Relaxed structures: P-421m BaSe3(001) on R-3m NaHF2(01-12)

2 cells of BaSe3(001) on 6 of NaHF2(01-12), with [110] along [01-1-1]; the film is strained by −2.5% and −3.9% in the plane and +2.7% along its normal. The learned potential PET-MAD placed the film on the substrate, for up to three pairs of terminations. DFT then relaxed up to 6 Å on each side of the interface, with the rest of the substrate held and the rest of the film rigid, and the same atoms of each slab alone.

The interface (24 Ba, 84 F, 42 H, 42 Na and 72 Se atoms), relaxed in r2SCAN+rVV10:
264
Lattice="0 9.9352 0 -10.0773 0 0 0 0 60.48" pbc="T T F"
F -8.399 1.583 7.722
F -5.04 1.583 7.722
F -1.681 1.583 7.722
F -8.399 6.551 7.722
F -5.04 6.551 7.722
F -1.681 6.551 7.722
H -8.399 0.558 8.079
H -5.04 0.558 8.079
H -1.681 0.558 8.079
H -8.399 5.526 8.079
H -5.04 5.526 8.079
H -1.681 5.526 8.079
Na -6.72 2.957 8.159
Na -3.361 2.957 8.159
Na -0.001 2.957 8.159
Na -6.72 7.924 8.159
Na -3.361 7.924 8.159
Na -0.001 7.924 8.159
F -8.398 4.415 8.494
F -5.039 4.415 8.494
F -1.68 4.415 8.494
F -8.398 9.383 8.494
F -5.039 9.383 8.494
F -1.68 9.383 8.494
F -6.719 2.78 10.405
F -3.36 2.78 10.405
F -0.001 2.78 10.405
F -6.719 7.748 10.405
F -3.36 7.748 10.405
F -0.001 7.748 10.405
H -6.719 1.742 10.845
H -3.36 1.742 10.845
H -0.001 1.742 10.845
Na -8.4 4.23 10.8
Na -5.041 4.23 10.8
Na -1.682 4.23 10.8
H -6.719 6.709 10.845
H -3.36 6.709 10.845
H -0.001 6.709 10.845
Na -8.4 9.197 10.8
Na -5.041 9.197 10.8
Na -1.682 9.197 10.8
F -6.72 0.694 11.275
F -3.361 0.694 11.275
F -0.002 0.694 11.275
F -6.72 5.662 11.275
F -3.361 5.662 11.275
F -0.002 5.662 11.275
F -8.398 3.954 13.084
F -5.039 3.954 13.084
F -1.68 3.954 13.084
F -8.398 8.922 13.084
F -5.039 8.922 13.084
F -1.68 8.922 13.084
Na -6.718 0.425 13.527
Na -3.359 0.425 13.527
Na 0 0.425 13.527
H -8.398 2.909 13.527
H -5.039 2.909 13.527
H -1.68 2.909 13.527
Na -6.718 5.392 13.527
Na -3.359 5.392 13.527
Na 0 5.392 13.527
H -8.398 7.876 13.527
H -5.039 7.876 13.527
H -1.68 7.876 13.527
F -8.398 1.863 13.971
F -5.039 1.863 13.971
F -1.68 1.863 13.971
F -8.398 6.83 13.971
F -5.039 6.83 13.971
F -1.68 6.83 13.971
F -6.718 0.122 15.762
F -3.359 0.122 15.762
F 0 0.122 15.762
F -6.718 5.09 15.762
F -3.359 5.09 15.762
F 0 5.09 15.762
Na -8.398 1.56 16.206
Na -5.039 1.56 16.206
Na -1.68 1.56 16.206
H -6.718 4.044 16.206
H -3.359 4.044 16.206
H 0 4.044 16.206
Na -8.398 6.528 16.206
Na -5.039 6.528 16.206
Na -1.68 6.528 16.206
H -6.718 9.012 16.206
H -3.359 9.012 16.206
H 0 9.012 16.206
F -6.718 2.998 16.649
F -3.359 2.998 16.649
F 0 2.998 16.649
F -6.718 7.966 16.649
F -3.359 7.966 16.649
F 0 7.966 16.649
F -8.398 1.258 18.44
F -5.039 1.258 18.44
F -1.68 1.258 18.44
F -8.398 6.226 18.44
F -5.039 6.226 18.44
F -1.68 6.226 18.44
H -8.398 0.212 18.884
H -5.039 0.212 18.884
H -1.68 0.212 18.884
Na -6.718 2.696 18.884
Na -3.359 2.696 18.884
Na 0 2.696 18.884
H -8.398 5.18 18.884
H -5.039 5.18 18.884
H -1.68 5.18 18.884
Na -6.718 7.664 18.884
Na -3.359 7.664 18.884
Na 0 7.664 18.884
F -8.398 4.134 19.327
F -5.039 4.134 19.327
F -1.68 4.134 19.327
F -8.398 9.102 19.327
F -5.039 9.102 19.327
F -1.68 9.102 19.327
F -6.705 2.407 21.131
F -3.339 2.387 21.14
F -0.003 2.419 21.133
F -10.073 7.386 21.133
F -6.737 7.356 21.14
F -3.371 7.372 21.132
H -3.368 1.343 21.566
H -6.705 1.378 21.574
H -0.013 1.373 21.558
Na -8.391 3.847 21.597
Na -5.011 3.81 21.623
Na -1.681 3.861 21.581
H -6.71 6.312 21.577
H -3.375 6.342 21.575
H 0 6.34 21.565
Na -8.395 8.83 21.577
Na -5.064 8.778 21.62
Na -1.685 8.81 21.599
F -6.698 0.336 22.036
F -3.404 0.296 22.003
F -0.003 0.325 21.99
F -6.667 5.261 22.007
F -3.377 5.303 22.041
F 0 5.29 21.991
F -1.672 3.696 23.841
F -8.405 8.666 23.83
F -8.389 3.5 23.861
F -1.689 8.474 23.869
F -4.994 3.566 23.964
F -5.084 8.542 23.953
H -1.687 2.53 24.123
H -8.389 7.496 24.103
Na -3.4 0.091 24.236
Na -0.025 0.079 24.235
Na -10.05 5.047 24.239
Na -6.679 5.049 24.243
Na -6.741 0.133 24.268
F -1.691 1.479 24.341
Na -3.338 5.102 24.273
F -8.38 6.445 24.302
H -8.421 2.471 24.417
H -1.666 7.442 24.42
H -5.032 2.498 24.471
H -5.063 7.465 24.454
F -8.443 1.49 24.94
F -5.08 1.496 24.904
F -5.007 6.464 24.901
F -1.633 6.462 24.939
Se -2.569 3.227 27.034
Se -7.724 4.287 26.978
Se -7.663 8.197 27.025
Se -2.494 9.244 26.985
Se -7.628 6.234 28.348
Se -2.599 1.26 28.351
Ba -5.169 3.645 28.891
Ba -5.059 8.62 28.875
Ba -0.075 3.635 28.989
Ba -0.071 8.599 28.995
Se -7.662 1.155 29.779
Se -2.568 6.123 29.778
Se -5.641 1.162 31.007
Se -4.59 6.134 31.004
Se -9.636 1.165 31.082
Se -0.594 6.131 31.082
Se -2.615 3.121 31.28
Se -7.627 4.191 31.267
Se -7.617 8.088 31.282
Se -2.603 9.158 31.266
Se -2.597 1.169 32.63
Se -7.634 6.136 32.632
Ba -5.114 3.646 33.33
Ba -0.079 3.648 33.327
Ba -5.118 8.615 33.327
Ba -0.075 8.614 33.33
Se -7.636 1.166 34.089
Se -2.598 6.134 34.089
Se -9.598 1.175 35.426
Se -5.672 1.153 35.425
Se -4.559 6.143 35.426
Se -0.633 6.121 35.425
Se -2.585 3.105 35.585
Se -7.647 4.185 35.585
Se -7.623 8.073 35.585
Se -2.608 9.152 35.585
Se -2.593 1.162 36.939
Se -7.631 6.129 36.939
Ba -5.114 3.646 37.672
Ba -0.079 3.648 37.67
Ba -5.118 8.615 37.67
Ba -0.075 8.614 37.672
Se -7.636 1.166 38.432
Se -2.598 6.134 38.432
Se -9.598 1.175 39.769
Se -5.672 1.153 39.768
Se -4.559 6.143 39.769
Se -0.633 6.121 39.768
Se -2.585 3.105 39.928
Se -7.647 4.185 39.928
Se -7.623 8.073 39.928
Se -2.608 9.152 39.928
Se -2.593 1.162 41.282
Se -7.631 6.129 41.282
Ba -5.114 3.646 42.015
Ba -0.079 3.648 42.013
Ba -5.118 8.615 42.013
Ba -0.075 8.614 42.015
Se -7.636 1.166 42.775
Se -2.598 6.134 42.775
Se -9.598 1.175 44.112
Se -5.672 1.153 44.111
Se -4.559 6.143 44.112
Se -0.633 6.121 44.111
Se -2.585 3.105 44.271
Se -7.647 4.185 44.271
Se -7.623 8.073 44.271
Se -2.608 9.152 44.271
Se -2.593 1.162 45.625
Se -7.631 6.129 45.625
Ba -5.114 3.646 46.358
Ba -0.079 3.648 46.356
Ba -5.118 8.615 46.356
Ba -0.075 8.614 46.358
Se -7.636 1.166 47.118
Se -2.598 6.134 47.118
Se -9.622 1.164 48.433
Se -5.651 1.166 48.435
Se -4.583 6.132 48.433
Se -0.612 6.133 48.435
Se -2.597 3.148 48.601
Se -7.635 4.141 48.606
Se -7.636 8.116 48.601
Se -2.597 9.109 48.606
Se -2.594 1.164 49.877
Se -7.632 6.131 49.877
Ba -5.117 3.653 50.73
Ba -0.082 3.65 50.726
Ba -5.12 8.618 50.726
Ba -0.079 8.621 50.73
Se -7.63 1.167 51.384
Se -2.592 6.134 51.384
Se -9.563 1.174 52.753
Se -5.698 1.166 52.755
Se -4.524 6.141 52.753
Se -0.659 6.133 52.755

The strained slab of P-421m BaSe3(001) alone (24 Ba and 72 Se atoms), relaxed in r2SCAN+rVV10:
96
Lattice="0 9.9352 0 -10.0773 0 0 0 0 40.32" pbc="T T F"
Se -2.598 3.011 7.273
Se -7.636 4.121 7.273
Se -7.643 7.98 7.273
Se -2.605 9.087 7.273
Se -2.603 1.081 8.651
Se -7.641 6.051 8.651
Ba -5.117 3.569 9.239
Ba -0.078 3.571 9.237
Ba -5.125 8.537 9.238
Ba -0.086 8.539 9.238
Se -7.636 1.086 10.084
Se -2.599 6.053 10.084
Se -9.633 1.085 11.347
Se -4.594 6.053 11.348
Se -0.604 6.053 11.35
Se -5.642 1.086 11.351
Se -2.599 3.029 11.575
Se -7.636 4.108 11.578
Se -7.639 7.997 11.576
Se -2.599 9.075 11.578
Se -2.6 1.085 12.942
Se -7.64 6.053 12.943
Ba -5.117 3.568 13.636
Ba -0.082 3.57 13.633
Ba -5.12 8.537 13.633
Ba -0.078 8.536 13.636
Se -7.639 1.088 14.396
Se -2.6 6.056 14.396
Se -9.6 1.097 15.733
Se -5.675 1.075 15.732
Se -0.636 6.043 15.732
Se -4.562 6.065 15.733
Se -2.587 3.028 15.891
Se -7.65 4.107 15.891
Se -7.626 7.995 15.891
Se -2.611 9.074 15.891
Se -2.595 1.084 17.245
Se -7.634 6.051 17.245
Ba -5.117 3.568 17.979
Ba -0.082 3.57 17.976
Ba -5.12 8.537 17.976
Ba -0.078 8.536 17.979
Se -7.639 1.088 18.739
Se -2.6 6.056 18.739
Se -9.6 1.097 20.076
Se -5.675 1.075 20.075
Se -0.636 6.043 20.075
Se -4.562 6.065 20.076
Se -2.587 3.028 20.234
Se -7.65 4.107 20.234
Se -7.626 7.995 20.234
Se -2.611 9.074 20.234
Se -2.595 1.084 21.588
Se -7.634 6.051 21.588
Ba -5.117 3.568 22.322
Ba -0.082 3.57 22.319
Ba -5.12 8.537 22.319
Ba -0.078 8.536 22.322
Se -7.639 1.088 23.082
Se -2.6 6.056 23.082
Se -9.6 1.097 24.419
Se -5.675 1.075 24.418
Se -0.636 6.043 24.418
Se -4.562 6.065 24.419
Se -2.587 3.028 24.577
Se -7.65 4.107 24.577
Se -7.626 7.995 24.577
Se -2.611 9.074 24.577
Se -2.595 1.084 25.931
Se -7.634 6.051 25.931
Ba -5.117 3.568 26.665
Ba -0.082 3.57 26.662
Ba -5.12 8.537 26.662
Ba -0.078 8.536 26.665
Se -7.639 1.088 27.424
Se -2.6 6.056 27.424
Se -9.624 1.087 28.74
Se -5.653 1.088 28.741
Se -4.585 6.054 28.74
Se -0.615 6.056 28.741
Se -2.6 3.07 28.908
Se -7.638 4.064 28.913
Se -7.638 8.038 28.908
Se -2.599 9.031 28.913
Se -2.596 1.086 30.184
Se -7.635 6.054 30.184
Ba -5.12 3.576 31.036
Ba -0.084 3.572 31.032
Ba -5.123 8.54 31.032
Ba -0.081 8.543 31.036
Se -7.633 1.089 31.69
Se -2.594 6.056 31.69
Se -9.565 1.096 33.059
Se -5.7 1.088 33.062
Se -4.527 6.064 33.059
Se -0.662 6.056 33.062
